Relaxed crystal structures

BiTiS2 (R-3m), relaxed in r2SCAN:
{"group": "R-3m", "cell": {"a": 3.451, "c": 25.673}, "sites": [["Bi", "3a", 0, 0, 0], ["Ti", "3b", 0, 0, 0.5], ["S", "6c", 0, 0, 0.1112]]}

NaHfS2 (R-3m), relaxed in r2SCAN:
{"group": "R-3m", "cell": {"a": 3.638, "c": 20.269}, "sites": [["Na", "3a", 0, 0, 0], ["Hf", "3b", 0, 0, 0.5], ["S", "6c", 0, 0, 0.2408]]}

SrYS2 (R-3m), relaxed in PBEsol:
{"group": "R-3m", "cell": {"a": 3.979, "c": 20.028}, "sites": [["Sr", "3a", 0, 0, 0], ["Y", "3b", 0, 0, 0.5], ["S", "6c", 0, 0, 0.2433]]}

Y2SbS (R-3m), relaxed in r2SCAN:
{"group": "R-3m", "cell": {"a": 4.151, "c": 20.375}, "sites": [["Sb", "3a", 0, 0, 0], ["S", "3b", 0, 0, 0.5], ["Y", "6c", 0, 0, 0.2426]]}

LiZrS2 (R-3m), relaxed in r2SCAN:
{"group": "R-3m", "cell": {"a": 3.611, "c": 18.812}, "sites": [["Li", "3a", 0, 0, 0], ["Zr", "3b", 0, 0, 0.5], ["S", "6c", 0, 0, 0.2498]]}

SrYS2 (R-3m), relaxed in r2SCAN:
{"group": "R-3m", "cell": {"a": 4.066, "c": 40.107}, "sites": [["S", "3a", 0, 0, 0], ["S", "3b", 0, 0, 0.5], ["Sr", "6c", 0, 0, 0.122], ["S", "6c", 0, 0, 0.2566], ["Y", "6c", 0, 0, 0.3697]]}

SrYS2 (P63/mmc), relaxed in r2SCAN:
{"group": "P6_3/mmc", "cell": {"a": 3.98, "c": 13.989}, "sites": [["Sr", "2a", 0, 0, 0], ["Y", "2d", "1/3", "2/3", 0.75], ["S", "4f", "1/3", "2/3", 0.131]]}

SrYS2 (Fd-3m), relaxed in r2SCAN:
{"group": "Fd-3m", "origin": 2, "cell": {"a": 11.503}, "sites": [["Sr", "16c", 0, 0, 0], ["Y", "16d", 0.5, 0.5, 0.5], ["S", "32e", 0.2568, 0.2568, 0.2568]]}
